Relaxed structures from a DFT study of an adlayer of N(CH3)2 on Mo(111)

They can include metastable forms and reference structures, such as a clean host or a free molecule. Learned potentials proposed many of the starting structures, and made any amorphous part.

A slab (C16H48Mo84N8), relaxed in rev-vdW-DF2 with the first 42 atoms held:
156
Lattice="11.7814 0 0 -5.8907 10.203 0 0 0 27.5" pbc="T T F"
Mo 9.257 0.486 6
Mo 1.683 1.943 6
Mo 5.891 3.401 6
Mo -1.683 4.859 6
Mo 2.525 6.316 6
Mo 6.732 7.774 6
Mo -0.841 9.231 6
Mo 6.732 0.972 6.909
Mo -0.841 2.429 6.909
Mo 3.366 3.887 6.909
Mo 7.574 5.344 6.909
Mo 0 6.802 6.909
Mo 4.208 8.26 6.909
Mo -3.366 9.717 6.909
Mo 0 0 7.818
Mo 4.208 1.458 7.818
Mo 8.415 2.915 7.818
Mo 0.842 4.373 7.818
Mo 5.049 5.83 7.818
Mo -2.525 7.288 7.818
Mo 1.683 8.745 7.818
Mo 9.257 0.486 8.727
Mo 1.683 1.943 8.727
Mo 5.891 3.401 8.727
Mo -1.683 4.859 8.727
Mo 2.525 6.316 8.727
Mo 6.732 7.774 8.727
Mo -0.841 9.231 8.727
Mo 6.732 0.972 9.636
Mo -0.841 2.429 9.636
Mo 3.366 3.887 9.636
Mo 7.574 5.344 9.636
Mo 0 6.802 9.636
Mo 4.208 8.26 9.636
Mo -3.366 9.717 9.636
Mo 0 0 10.545
Mo 4.208 1.458 10.545
Mo 8.415 2.915 10.545
Mo 0.842 4.373 10.545
Mo 5.049 5.83 10.545
Mo -2.525 7.288 10.545
Mo 1.683 8.745 10.545
Mo 9.26 0.487 11.464
Mo 1.682 1.948 11.462
Mo 5.891 3.394 11.466
Mo -1.685 4.878 11.468
Mo 2.519 6.309 11.467
Mo 6.732 7.776 11.463
Mo -0.847 9.225 11.464
Mo -3.358 9.716 12.346
Mo 6.734 0.967 12.38
Mo -0.843 2.452 12.353
Mo 3.363 3.88 12.385
Mo 7.581 5.336 12.359
Mo -0.003 6.803 12.364
Mo 4.187 8.251 12.365
Mo 0.003 0.025 13.261
Mo 4.198 1.435 13.271
Mo 8.428 2.922 13.257
Mo 0.815 4.376 13.289
Mo 5.046 5.805 13.264
Mo -2.531 7.311 13.309
Mo 1.648 8.733 13.268
Mo 6.682 7.744 14.127
Mo 9.254 0.513 14.17
Mo 1.69 1.922 14.186
Mo 5.898 3.385 14.204
Mo -1.676 4.851 14.206
Mo 2.47 6.305 14.184
Mo -0.851 9.233 14.228
Mo 6.745 0.968 15.047
Mo 3.357 3.829 15.011
Mo 7.542 5.335 15.037
Mo 4.155 8.203 14.974
Mo -0.86 2.466 15.131
Mo -0.047 6.779 15.134
Mo -3.349 9.735 15.115
Mo 5.836 10.158 15.735
Mo -2.601 7.363 15.825
Mo 8.415 2.888 15.931
Mo 0.875 4.399 15.924
Mo 4.979 5.814 15.904
Mo 1.852 8.889 15.932
Mo 4.293 1.506 15.99
H 7.641 4.927 17.019
H 6.113 8.399 16.95
N -0.25 1.59 17.067
H 2.511 6.663 17.085
N -0.955 6.919 17.142
N -3.582 8.867 17.137
H 4.415 9.981 17.105
H -2.142 5.175 17.237
H 3.327 3.374 17.45
H 7.777 6.745 17.385
H 3.586 5.277 17.469
H -0.025 8.716 17.645
C 10.533 0.762 17.682
H 9.529 1.193 17.652
H 1.327 2.837 17.694
C 7.287 5.789 17.685
C -4.913 8.764 17.702
H 1.733 1.148 17.761
N 1.52 4.935 17.81
C 2.643 5.819 17.781
N 5.871 5.843 17.797
C 0.907 1.854 17.928
H 6.392 2.746 17.892
C -1.465 5.767 17.866
N 2.517 9.05 17.867
N 4.382 1.631 18.031
N 8.492 2.996 17.953
H -1.753 9.415 17.964
H 6.93 0.336 18.08
C -0.184 7.718 18.076
H 4.195 7.815 18.142
H -0.66 5.091 18.151
H -5.189 9.699 18.209
C 3.81 2.928 18.338
H 0.791 7.26 18.28
C -2.755 9.166 18.287
H -1.282 3.19 18.534
H 6.821 8.01 18.505
C 7.205 2.92 18.611
H 7.792 5.51 18.628
H 10.825 0.466 18.698
H 4.57 3.635 18.713
C 3.503 8.438 18.722
C 1.74 9.948 18.688
H -1.973 6.097 18.794
H 2.84 6.206 18.782
H -3.172 10.011 18.856
H 0.616 1.837 18.994
C 9.502 3.149 18.975
H -0.709 7.829 19.045
H -2.736 8.296 18.98
H 3.023 2.817 19.108
H 8.289 0.45 19.231
H 6.992 3.837 19.186
C 1.17 4.685 19.208
C 5.493 5.976 19.2
H 5.236 0.103 19.262
C 4.752 1.077 19.324
H 7.213 2.103 19.348
H 0.379 3.938 19.323
H 4.088 9.184 19.292
H 4.463 5.666 19.389
H 3.017 7.824 19.508
H 1.171 9.393 19.466
H 9.33 4.065 19.575
H 5.6 7.011 19.584
H 9.466 2.302 19.694
H 0.818 5.613 19.7
H 2.042 4.331 19.789
H 6.141 5.35 19.842
H 5.421 1.764 19.871
H 3.853 0.974 19.965

A slab (C16H48Mo84N8), relaxed in rev-vdW-DF2 with the first 42 atoms held:
156
Lattice="11.7814 0 0 -5.8907 10.203 0 0 0 27.5" pbc="T T F"
Mo 9.257 0.486 6
Mo 1.683 1.943 6
Mo 5.891 3.401 6
Mo -1.683 4.859 6
Mo 2.525 6.316 6
Mo 6.732 7.774 6
Mo -0.841 9.231 6
Mo 6.732 0.972 6.909
Mo -0.841 2.429 6.909
Mo 3.366 3.887 6.909
Mo 7.574 5.344 6.909
Mo 0 6.802 6.909
Mo 4.208 8.26 6.909
Mo -3.366 9.717 6.909
Mo 0 0 7.818
Mo 4.208 1.458 7.818
Mo 8.415 2.915 7.818
Mo 0.842 4.373 7.818
Mo 5.049 5.83 7.818
Mo -2.525 7.288 7.818
Mo 1.683 8.745 7.818
Mo 9.257 0.486 8.727
Mo 1.683 1.943 8.727
Mo 5.891 3.401 8.727
Mo -1.683 4.859 8.727
Mo 2.525 6.316 8.727
Mo 6.732 7.774 8.727
Mo -0.841 9.231 8.727
Mo 6.732 0.972 9.636
Mo -0.841 2.429 9.636
Mo 3.366 3.887 9.636
Mo 7.574 5.344 9.636
Mo 0 6.802 9.636
Mo 4.208 8.26 9.636
Mo -3.366 9.717 9.636
Mo 0 0 10.545
Mo 4.208 1.458 10.545
Mo 8.415 2.915 10.545
Mo 0.842 4.373 10.545
Mo 5.049 5.83 10.545
Mo -2.525 7.288 10.545
Mo 1.683 8.745 10.545
Mo 9.258 0.494 11.469
Mo 1.677 1.935 11.466
Mo 5.893 3.401 11.467
Mo -1.692 4.848 11.463
Mo 2.527 6.32 11.457
Mo 6.737 7.777 11.47
Mo -0.84 9.226 11.47
Mo 6.727 0.98 12.344
Mo -0.834 2.412 12.377
Mo 3.365 3.864 12.369
Mo 7.581 5.337 12.352
Mo -0.006 6.796 12.363
Mo 4.232 8.27 12.35
Mo -3.378 9.715 12.374
Mo -0.002 0.007 13.303
Mo 4.191 1.438 13.267
Mo 8.408 2.897 13.316
Mo 0.819 4.331 13.262
Mo 5.057 5.848 13.281
Mo -2.543 7.274 13.279
Mo 1.706 8.761 13.281
Mo 2.518 6.284 14.11
Mo 9.266 0.48 14.206
Mo 1.661 1.923 14.242
Mo 5.892 3.374 14.178
Mo -1.704 4.847 14.151
Mo 6.745 7.786 14.233
Mo -0.876 9.235 14.174
Mo 3.346 3.862 14.996
Mo 0.028 6.773 14.975
Mo 6.631 0.94 15.064
Mo 7.548 5.31 15.108
Mo 4.234 8.296 15.118
Mo -3.375 9.706 15.127
Mo -0.858 2.449 15.17
Mo 5.028 5.763 15.758
Mo 1.76 8.721 15.775
Mo 8.438 2.887 15.855
Mo 0.831 4.393 15.908
Mo -2.438 7.167 15.875
Mo 0.004 0.04 15.999
Mo 4.267 1.654 15.974
H -1.512 5.404 16.816
H -2.076 9.887 16.812
H 3.062 5.941 16.867
H 1.02 7.083 16.94
N 7.028 0.121 17.055
H 8.831 1.126 17.171
N 6.627 5.481 17.192
N 3.36 8.037 17.156
H -3.85 9.502 17.243
N -1.784 3.35 17.278
H 2.738 3.591 17.413
H -0.236 8.789 17.415
H 6.145 3.453 17.478
H 6.825 7.555 17.531
H 0.803 2.353 17.577
C -1.922 4.771 17.642
C 3.492 6.66 17.604
C -2.774 9.37 17.568
C 7.859 1.084 17.718
H 7.389 2.089 17.771
H 8.818 5.052 17.841
N 0.88 5.203 17.841
N -2.39 8.02 17.754
H 4.545 6.433 17.863
C 0.621 6.606 17.885
H -0.446 6.857 17.938
C 0.2 9.652 17.937
N 0.362 0.316 17.986
N 4.303 2.259 17.966
C 6.54 4.306 18.047
C 6.816 6.614 18.093
H 3.908 9.837 18.14
H 5.242 0.068 18.222
H 2.157 1.408 18.23
C 3.45 3.397 18.236
C 1.067 1.55 18.285
H 4.027 4.326 18.4
C 3.547 8.834 18.369
H 10.295 1.598 18.456
H 7.508 4.056 18.525
H -1.337 4.993 18.54
H -2.688 10.002 18.469
C 10.071 2.661 18.58
H 2.966 6.458 18.554
H 7.745 6.513 18.667
H 1.129 7.127 18.723
H 8.094 0.822 18.766
H 5.856 4.5 18.896
H 6.007 6.633 18.856
H 2.605 8.893 18.948
H 0.701 9.322 18.869
H 4.272 8.351 19.036
H 6.099 8.678 19.044
H 5.938 1.566 19.194
H 9.13 2.782 19.156
H -0.921 3.103 19.201
H 2.864 3.223 19.153
C 0.959 4.78 19.229
C -2.174 7.731 19.163
C -5.483 9.735 19.211
H 0.815 1.874 19.312
C 4.912 1.938 19.261
H 1.005 3.7 19.345
H -2.009 6.663 19.348
H -1.297 8.277 19.568
H 1.852 5.218 19.73
H -4.487 9.819 19.687
H 4.316 1.185 19.823
H 0.089 5.141 19.819
H -3.046 8.039 19.771
H 4.947 2.837 19.903
H 5.566 10.121 19.951

A slab (C18H54Mo84N9), relaxed in rev-vdW-DF2 with the first 42 atoms held:
165
Lattice="11.7814 0 0 -5.8907 10.203 0 0 0 27.5" pbc="T T F"
Mo 9.257 0.486 6
Mo 1.683 1.943 6
Mo 5.891 3.401 6
Mo -1.683 4.859 6
Mo 2.525 6.316 6
Mo 6.732 7.774 6
Mo -0.841 9.231 6
Mo 6.732 0.972 6.909
Mo -0.841 2.429 6.909
Mo 3.366 3.887 6.909
Mo 7.574 5.344 6.909
Mo 0 6.802 6.909
Mo 4.208 8.26 6.909
Mo -3.366 9.717 6.909
Mo 0 0 7.818
Mo 4.208 1.458 7.818
Mo 8.415 2.915 7.818
Mo 0.842 4.373 7.818
Mo 5.049 5.83 7.818
Mo -2.525 7.288 7.818
Mo 1.683 8.745 7.818
Mo 9.257 0.486 8.727
Mo 1.683 1.943 8.727
Mo 5.891 3.401 8.727
Mo -1.683 4.859 8.727
Mo 2.525 6.316 8.727
Mo 6.732 7.774 8.727
Mo -0.841 9.231 8.727
Mo 6.732 0.972 9.636
Mo -0.841 2.429 9.636
Mo 3.366 3.887 9.636
Mo 7.574 5.344 9.636
Mo 0 6.802 9.636
Mo 4.208 8.26 9.636
Mo -3.366 9.717 9.636
Mo 0 0 10.545
Mo 4.208 1.458 10.545
Mo 8.415 2.915 10.545
Mo 0.842 4.373 10.545
Mo 5.049 5.83 10.545
Mo -2.525 7.288 10.545
Mo 1.683 8.745 10.545
Mo 9.267 0.485 11.459
Mo 1.691 1.935 11.465
Mo 5.895 3.414 11.471
Mo -1.692 4.855 11.458
Mo 2.528 6.321 11.458
Mo 6.734 7.772 11.476
Mo -0.854 9.232 11.472
Mo 6.726 0.981 12.341
Mo -0.821 2.433 12.335
Mo 3.369 3.877 12.377
Mo 7.587 5.342 12.369
Mo -0.024 6.8 12.375
Mo 4.212 8.255 12.364
Mo -3.366 9.704 12.376
Mo 0.829 4.376 13.227
Mo 4.217 1.453 13.261
Mo 8.417 2.929 13.284
Mo 5.06 5.842 13.297
Mo -2.536 7.274 13.291
Mo 1.664 8.746 13.25
Mo -5.847 10.2 13.32
Mo 9.245 0.482 14.098
Mo 2.494 6.303 14.13
Mo 1.706 1.92 14.211
Mo 5.888 3.45 14.19
Mo -1.703 4.857 14.217
Mo 6.758 7.773 14.192
Mo -0.853 9.228 14.193
Mo 6.755 0.985 15.016
Mo -0.798 2.41 14.994
Mo 3.34 3.901 15.016
Mo 4.142 8.279 15.009
Mo 7.575 5.341 15.136
Mo -0.024 6.793 15.068
Mo -3.346 9.678 15.131
Mo 4.248 1.625 15.851
Mo 8.558 2.826 15.897
Mo 0.882 4.27 15.867
Mo 1.682 8.734 15.925
Mo 11.609 0.051 16.037
Mo 4.904 5.927 16
Mo -2.488 7.143 16.026
H -2.094 9.361 16.69
H 8.636 0.372 16.894
H 6.728 0.663 16.924
N 10.279 1.697 16.913
N 6.753 5.876 17.047
H 7.036 7.991 17.048
H 5.354 7.551 17.061
H 4.203 9.659 17.078
H 5.747 2.278 17.2
H 2.121 6.415 17.171
H 0.313 6.65 17.209
H -3.795 10.023 17.17
C 9.619 0.501 17.356
H -0.655 8.596 17.423
C 6.401 7.195 17.462
C -2.699 9.981 17.473
C 6.601 1.634 17.561
H 4.377 3.375 17.649
N 3.799 1.022 17.749
H -1.219 5.311 17.69
C 1.205 6.147 17.712
N 7.759 2.383 17.766
N 1.035 4.725 17.84
N 4.111 5.426 17.84
H 0.094 2.638 17.863
C -0.974 2.498 18.013
H -1.452 3.482 18.005
H 6.459 4.035 17.98
N 1.35 8.876 17.975
N -2.53 6.913 18.087
C 6.901 4.998 18.197
N -5.577 10.136 18.238
C -0.053 8.805 18.309
H -2.676 9.303 18.324
H 9.554 0.486 18.442
H 1.684 1.528 18.353
C 4.053 4.109 18.398
H 7.96 4.857 18.407
H 6.26 1.121 18.468
C -1.665 5.854 18.534
H 3.632 7.345 18.506
H 6.3 7.259 18.543
H 3.034 3.84 18.689
H 1.229 6.641 18.692
H 4.809 8.666 18.832
H -0.398 9.738 18.775
C 3.878 6.363 18.912
C 1.152 0.82 18.998
H -1.142 2.025 18.991
H 6.424 5.424 19.094
H -0.245 8.008 19.054
H -3.848 8.25 19.11
C 4.002 1.326 19.156
C 8.037 2.541 19.183
C 0.879 4.296 19.222
H -2.214 5.131 19.175
H -0.853 6.241 19.177
H 3.095 9.077 19.191
H 4.93 1.881 19.332
H 4.696 4.012 19.299
C -3.1 7.478 19.297
C 2.013 9.027 19.253
C 5.49 9.401 19.253
H 1.338 3.318 19.403
H 8.823 3.277 19.376
H -0.174 4.215 19.546
H 3.034 6.04 19.547
H 1.888 0.253 19.604
H 3.202 1.95 19.582
H 4.743 6.454 19.606
H 8.347 1.595 19.666
H 7.134 2.888 19.726
H 4.039 0.405 19.764
H 0.568 1.393 19.754
H 1.653 9.933 19.785
H 1.362 5.011 19.91
H -3.582 6.684 19.909
H -2.306 7.913 19.945
H 1.761 8.176 19.925
H 6.18 8.856 19.94
H 4.909 10.074 19.934

A slab (C18H54Mo84N9), relaxed in rev-vdW-DF2 with the first 42 atoms held:
165
Lattice="11.7814 0 0 -5.8907 10.203 0 0 0 27.5" pbc="T T F"
Mo 9.257 0.486 6
Mo 1.683 1.943 6
Mo 5.891 3.401 6
Mo -1.683 4.859 6
Mo 2.525 6.316 6
Mo 6.732 7.774 6
Mo -0.841 9.231 6
Mo 6.732 0.972 6.909
Mo -0.841 2.429 6.909
Mo 3.366 3.887 6.909
Mo 7.574 5.344 6.909
Mo 0 6.802 6.909
Mo 4.208 8.26 6.909
Mo -3.366 9.717 6.909
Mo 0 0 7.818
Mo 4.208 1.458 7.818
Mo 8.415 2.915 7.818
Mo 0.842 4.373 7.818
Mo 5.049 5.83 7.818
Mo -2.525 7.288 7.818
Mo 1.683 8.745 7.818
Mo 9.257 0.486 8.727
Mo 1.683 1.943 8.727
Mo 5.891 3.401 8.727
Mo -1.683 4.859 8.727
Mo 2.525 6.316 8.727
Mo 6.732 7.774 8.727
Mo -0.841 9.231 8.727
Mo 6.732 0.972 9.636
Mo -0.841 2.429 9.636
Mo 3.366 3.887 9.636
Mo 7.574 5.344 9.636
Mo 0 6.802 9.636
Mo 4.208 8.26 9.636
Mo -3.366 9.717 9.636
Mo 0 0 10.545
Mo 4.208 1.458 10.545
Mo 8.415 2.915 10.545
Mo 0.842 4.373 10.545
Mo 5.049 5.83 10.545
Mo -2.525 7.288 10.545
Mo 1.683 8.745 10.545
Mo 9.257 0.487 11.481
Mo 1.676 1.95 11.47
Mo 5.892 3.397 11.464
Mo -1.68 4.852 11.467
Mo 2.527 6.324 11.476
Mo 6.723 7.769 11.457
Mo -0.839 9.228 11.456
Mo -3.379 9.732 12.324
Mo 6.724 0.975 12.373
Mo -0.843 2.425 12.356
Mo 3.355 3.893 12.377
Mo 7.573 5.318 12.351
Mo 0.007 6.796 12.378
Mo 4.213 8.252 12.357
Mo -2.547 7.277 13.239
Mo -0.002 0.002 13.29
Mo 4.2 1.463 13.264
Mo 8.413 2.922 13.303
Mo 0.844 4.371 13.284
Mo 5.067 5.819 13.267
Mo 1.691 8.753 13.313
Mo -0.828 9.242 14.148
Mo 9.249 0.499 14.157
Mo 1.648 1.954 14.205
Mo 5.905 3.412 14.188
Mo -1.677 4.809 14.182
Mo 2.52 6.348 14.218
Mo 6.709 7.753 14.16
Mo 6.668 0.987 15.049
Mo 3.364 3.885 15.046
Mo -0.019 6.794 15.022
Mo -3.334 9.733 14.987
Mo -0.831 2.454 15.091
Mo 4.23 8.247 15.076
Mo 7.601 5.281 15.157
Mo -2.564 7.245 15.732
Mo 4.122 1.419 15.903
Mo 5.045 5.902 15.882
Mo -5.853 10.142 15.889
Mo 8.222 2.834 16.048
Mo 0.872 4.558 15.976
Mo 1.442 8.796 16.183
H 9.387 0.736 16.687
H 0.144 2.651 16.833
N -3.114 8.866 16.92
H 7.761 0.239 17.046
H 10.077 2.352 16.971
H 2.441 5.431 17.018
N 3.428 8.854 16.954
H 5.197 3.295 17.081
H 3.437 3.758 17.12
N -3.399 5.891 17.171
H -1.344 7.671 17.233
H -1.608 4.773 17.256
H 6.615 8.76 17.327
C 3.014 10.166 17.291
C -0.676 2.139 17.5
H -1.132 9.336 17.528
C 4.447 3.898 17.626
C -1.918 8.594 17.636
H 1.588 0.137 17.709
H 6.682 6.998 17.741
C -4.226 9.251 17.707
N -0.41 0.82 17.789
N 4.837 5.261 17.81
H 3.764 7.029 17.847
N 3.492 1.448 17.861
H 6.611 4.097 17.945
C -2.311 5.274 17.926
H 1.609 2.363 18.031
N 0.663 4.75 17.994
C 1.973 5.322 18.051
C 3.824 8.079 18.117
H 5.443 0.792 18.237
N 8.108 2.648 18.154
C 7.526 6.468 18.191
N 0.861 8.71 18.287
H 8.963 0.142 18.357
H -0.733 2.817 18.351
H 1.992 6.35 18.424
H 0.056 6.76 18.385
H 4.865 8.313 18.388
H -1.77 6.046 18.497
H 4.285 3.409 18.591
C 2.405 1.953 18.656
C 7.026 3.428 18.697
H 9.078 4.563 18.657
H 2.636 4.698 18.654
H -2.134 8.36 18.689
C 4.516 1.026 18.776
H 7.137 5.7 18.85
H -3.673 7.141 18.846
H -4.145 8.922 18.756
H 7.163 0.504 18.934
C 0.332 7.595 19.034
H 3.182 8.269 18.989
H 6.241 2.785 19.122
C 11.42 0.467 19.202
H 9.621 1.539 19.158
C 4.852 5.634 19.222
H 2.006 1.178 19.336
C 8.822 2.233 19.346
H 2.753 2.756 19.343
C 0.22 4.47 19.35
C 1.126 9.701 19.327
H 4.21 0.14 19.369
H -0.848 4.25 19.422
H 5.374 6.58 19.395
H -5.437 9.981 19.441
H 4.744 1.813 19.529
H 7.386 4.047 19.545
H 3.838 5.749 19.647
H -0.548 7.886 19.649
H 4.613 10.163 19.558
H -0.216 1.361 19.833
H 0.781 3.615 19.781
H 5.356 4.862 19.827
H 1.069 7.242 19.791
H 9.256 3.112 19.875
H 0.416 5.328 20.016
H 2.011 9.44 19.953
H 0.282 9.74 20.042
H 8.137 1.773 20.087

A slab (C18H54Mo84N9), relaxed in rev-vdW-DF2 with the first 42 atoms held:
165
Lattice="11.7814 0 0 -5.8907 10.203 0 0 0 27.5" pbc="T T F"
Mo 9.257 0.486 6
Mo 1.683 1.943 6
Mo 5.891 3.401 6
Mo -1.683 4.859 6
Mo 2.525 6.316 6
Mo 6.732 7.774 6
Mo -0.841 9.231 6
Mo 6.732 0.972 6.909
Mo -0.841 2.429 6.909
Mo 3.366 3.887 6.909
Mo 7.574 5.344 6.909
Mo 0 6.802 6.909
Mo 4.208 8.26 6.909
Mo -3.366 9.717 6.909
Mo 0 0 7.818
Mo 4.208 1.458 7.818
Mo 8.415 2.915 7.818
Mo 0.842 4.373 7.818
Mo 5.049 5.83 7.818
Mo -2.525 7.288 7.818
Mo 1.683 8.745 7.818
Mo 9.257 0.486 8.727
Mo 1.683 1.943 8.727
Mo 5.891 3.401 8.727
Mo -1.683 4.859 8.727
Mo 2.525 6.316 8.727
Mo 6.732 7.774 8.727
Mo -0.841 9.231 8.727
Mo 6.732 0.972 9.636
Mo -0.841 2.429 9.636
Mo 3.366 3.887 9.636
Mo 7.574 5.344 9.636
Mo 0 6.802 9.636
Mo 4.208 8.26 9.636
Mo -3.366 9.717 9.636
Mo 0 0 10.545
Mo 4.208 1.458 10.545
Mo 8.415 2.915 10.545
Mo 0.842 4.373 10.545
Mo 5.049 5.83 10.545
Mo -2.525 7.288 10.545
Mo 1.683 8.745 10.545
Mo 9.253 0.488 11.474
Mo 1.687 1.949 11.46
Mo 5.904 3.404 11.476
Mo -1.685 4.845 11.479
Mo 2.521 6.314 11.472
Mo 6.732 7.786 11.471
Mo -0.844 9.219 11.46
Mo 7.569 5.365 12.343
Mo 6.737 0.952 12.358
Mo -0.829 2.423 12.368
Mo 3.366 3.904 12.365
Mo -0.008 6.783 12.368
Mo 4.205 8.253 12.373
Mo -3.373 9.695 12.375
Mo 4.233 1.435 13.24
Mo 11.77 -0.001 13.287
Mo 8.422 2.916 13.322
Mo 0.82 4.372 13.307
Mo 5.047 5.872 13.27
Mo -2.512 7.255 13.276
Mo 1.672 8.708 13.266
Mo 9.253 0.501 14.109
Mo 1.714 1.918 14.11
Mo 5.899 3.386 14.127
Mo -1.716 4.809 14.207
Mo 2.509 6.343 14.215
Mo 6.689 7.788 14.215
Mo -0.847 9.181 14.164
Mo 3.415 3.897 14.936
Mo 6.744 0.917 15.028
Mo 7.499 5.353 14.996
Mo -3.366 9.683 15.014
Mo -0.797 2.41 15.079
Mo -0.023 6.788 15.104
Mo 4.16 8.313 15.13
Mo 4.25 1.427 15.804
Mo 1.008 4.182 15.921
Mo -2.661 7.292 15.914
Mo 4.966 5.967 15.956
Mo 1.543 8.762 15.961
Mo 0.143 0.236 16.066
Mo 8.508 2.634 16.31
H 8.476 0.69 16.804
N 7.418 4.357 16.826
H -1.072 5.81 16.772
H 5.395 3.717 16.929
N 4.24 9.549 16.907
H 0.335 7.009 17.044
H 10.165 1.488 17.061
H 1.576 2.416 17.187
H 2.605 3.954 17.162
H -0.891 9.577 17.218
C 9.508 0.579 17.32
H 3.314 5.537 17.41
H -2.607 10.113 17.439
H 6.551 2.536 17.47
C 6.34 3.635 17.484
H -2.572 5.182 17.54
C -0.232 6.086 17.48
H 7.798 6.334 17.467
N 3.633 2.177 17.607
C 2.441 2.942 17.665
C 8.133 5.287 17.683
N 0.566 4.976 17.792
N -2.262 8.058 17.78
C -1.815 9.427 17.817
N 0.719 0.432 18.016
N 5.29 6.089 17.966
H 5.462 8.268 17.989
N 1.399 8.862 18.004
C 4.505 8.755 18.11
H 6.824 0.695 18.157
H 3.736 7.995 18.23
H -4.245 8.78 18.239
H -0.151 2.305 18.35
C 4.001 5.549 18.3
H -0.693 6.556 18.343
H 9.365 0.659 18.396
H -1.211 3.835 18.394
H 1.828 6.858 18.446
H 6.217 3.943 18.525
N 8.746 2.824 18.612
H 2.176 3.191 18.694
H 4.06 4.525 18.702
H 7.915 5.114 18.741
C -4.564 9.631 18.846
H -1.605 9.744 18.846
C 1.135 10.032 18.797
C 0.189 1.431 18.905
H 5.112 1.415 18.901
C 4.176 1.973 18.939
C 1.575 7.788 18.95
H 4.518 9.383 19.015
H 3.497 6.176 19.054
H 6.86 6.996 19.076
C -2.328 7.55 19.149
C -1.932 3.554 19.167
C 0.792 4.825 19.23
H -2.441 6.465 19.208
C 5.924 6.455 19.214
H -3.689 10.05 19.378
H 7.881 0.06 19.46
H 11.122 1.041 19.503
H 6.925 2.117 19.509
H 4.389 2.929 19.457
H 1.814 5.092 19.548
H 0.27 9.872 19.473
H 3.473 1.421 19.594
H 0.958 1.743 19.643
H 0.602 3.805 19.582
H 0.659 7.631 19.554
H -5.256 9.288 19.642
C 7.865 2.617 19.743
H -2.247 4.492 19.694
H -1.405 7.808 19.707
H -3.151 7.997 19.735
H 2.374 8.028 19.685
H 0.102 5.477 19.792
H 6.128 5.561 19.842
H 5.249 7.095 19.821
H -1.415 2.978 19.966
H 7.597 3.584 20.245
H 8.371 2.02 20.539
